Relaxed structures from a DFT study of a free-standing (001) film of 6 cation layers cut from polar orthorhombic (Pca21) Hf0.5Zr0.5O2; polar axis c, Hf and Zr in alternate planes, with 1 × (3 O replaced by 2 N) on each face per 26 Å² cell, faces named by its polarization as cut

They can include metastable forms, forms that only their symmetry keeps from distorting, and reference structures, such as a clean host or a free molecule. Many lattices were held, and may come from another functional. Learned potentials proposed many of the starting structures, and made any amorphous part.

A film (6 Hf, 4 N, 18 O and 6 Zr atoms), relaxed in r2SCAN+rVV10:
34
Lattice="5.0381 0 0 -0.0016 5.2489 0 0 0 28.8" pbc="T T F"
O 0.164 4.43 6.99
O 2.67 1.777 7.633
Hf 1.286 0.377 8.144
Zr 4.049 3.208 8.118
N 2.646 4.391 9.192
N 0.176 1.828 9.252
O 0.146 4.506 9.536
Zr 1.322 3.128 10.484
Hf 3.863 0.256 10.667
O 2.863 2 11.319
O 2.429 4.615 11.846
O 4.959 3.939 11.946
O 0.152 1.298 12.055
Zr 3.841 2.602 13.096
Hf 1.073 5.185 13.258
O 2.457 1.203 14.13
O 2.506 3.814 14.243
O 4.947 1.353 14.601
O 4.969 4.001 14.568
Zr 1.345 2.604 15.544
Hf 3.541 0.005 15.576
O 2.856 1.735 16.591
O 2.001 4.391 16.583
O 0.272 2.592 17.245
O 4.466 5.228 17.491
Hf 1.008 4.29 18.338
Zr 3.783 1.731 18.41
O 2.383 3.01 19.17
N 2.208 0.412 19.494
N 4.88 3.112 19.758
Hf 3.397 4.277 20.584
Zr 1.215 1.883 20.674
O 4.705 0.547 20.927
O 2.323 3.141 21.81

A film (6 Hf, 4 N, 18 O and 6 Zr atoms), relaxed in r2SCAN+rVV10:
34
Lattice="5.0381 0 0 -0.0016 5.2489 0 0 0 28.8" pbc="T T F"
O 0.046 4.647 6.995
O 2.586 1.987 7.803
Hf 1.14 0.599 8.163
Zr 3.982 3.446 8.165
N 2.543 4.649 9.052
N 0.098 2.036 9.307
O -0.002 4.697 9.636
Hf 3.653 0.703 10.434
Zr 1.378 3.404 10.439
O 3.009 2.487 11.266
O 2.088 5.153 11.558
O 4.567 0.654 12.227
O 0.456 3.296 12.273
Zr 3.929 2.45 13.216
Hf 1.06 5.073 13.281
O 2.539 3.75 14.125
O 2.47 1.104 14.176
O 5.034 1.229 14.64
O 4.962 3.869 14.696
Zr 1.414 2.517 15.546
Hf 3.577 5.167 15.588
O 2.017 4.329 16.54
O 2.983 1.704 16.584
O 0.413 2.433 17.286
O 4.483 5.096 17.52
Hf 1.068 4.198 18.332
Zr 3.859 1.639 18.42
O 2.458 2.931 19.166
N 2.256 0.33 19.482
N 4.949 3.041 19.76
Hf 3.455 4.201 20.573
Zr 1.28 1.807 20.668
O 4.751 0.488 20.896
O 2.386 3.069 21.805

A film (6 Hf, 4 N, 18 O and 6 Zr atoms), relaxed in r2SCAN+rVV10:
34
Lattice="5.0381 0 0 -0.0016 5.2489 0 0 0 28.8" pbc="T T F"
O 0.001 4.693 6.993
Hf 1.029 0.525 8.331
Zr 3.986 3.535 8.293
O 2.509 1.995 8.85
N 2.509 4.635 8.986
O 0.022 2.049 9.349
N 5.002 4.679 9.652
Hf 3.554 0.746 10.43
Zr 1.456 3.354 10.432
O 3.066 2.544 11.396
O 2.08 5.143 11.502
O 4.596 0.676 12.209
O 0.525 3.271 12.274
Zr 3.98 2.45 13.252
Hf 1.064 5.068 13.27
O 2.57 3.76 14.138
O 2.496 1.096 14.161
O 0.032 1.203 14.661
O 4.998 3.864 14.69
Zr 1.446 2.509 15.547
Hf 3.595 5.155 15.585
O 3.007 1.688 16.578
O 2.049 4.311 16.554
O 0.434 2.426 17.281
O 4.512 5.085 17.52
Hf 1.092 4.183 18.338
Zr 3.885 1.625 18.417
O 2.484 2.914 19.167
N 2.288 0.313 19.485
N 4.975 3.018 19.761
Hf 3.485 4.183 20.576
Zr 1.31 1.788 20.67
O 4.787 0.461 20.906
O 2.417 3.048 21.807

A film (6 Hf, 4 N, 18 O and 6 Zr atoms), relaxed in r2SCAN+rVV10:
34
Lattice="5.0381 0 0 -0.0016 5.2489 0 0 0 28.8" pbc="T T F"
O 0.03 4.653 6.979
O 2.567 1.998 7.784
Hf 1.125 0.606 8.147
Zr 3.968 3.452 8.15
N 2.531 4.659 9.038
N 0.081 2.04 9.29
O 5.026 4.701 9.621
Hf 3.64 0.703 10.422
Zr 1.367 3.405 10.421
O 2.987 2.478 11.255
O 2.089 5.138 11.554
O 4.561 0.662 12.216
O 0.428 3.306 12.244
Zr 3.925 2.445 13.209
Hf 1.042 5.071 13.266
O 2.445 1.117 14.144
O 2.515 3.74 14.132
O 5.026 1.23 14.637
O 4.956 3.847 14.674
Hf 3.546 5.144 15.543
Zr 1.424 2.515 15.557
O 2.994 1.684 16.557
O 2.039 4.284 16.593
O 4.572 5.074 17.304
O 0.504 2.42 17.412
Zr 3.941 1.606 18.382
Hf 0.996 4.211 18.382
N 2.448 0.273 19.161
O 2.502 2.904 19.464
N 4.993 0.317 19.827
O 4.991 2.958 19.961
Zr 1.431 1.416 20.519
Hf 3.509 4.427 20.483
O 2.484 0.258 21.821
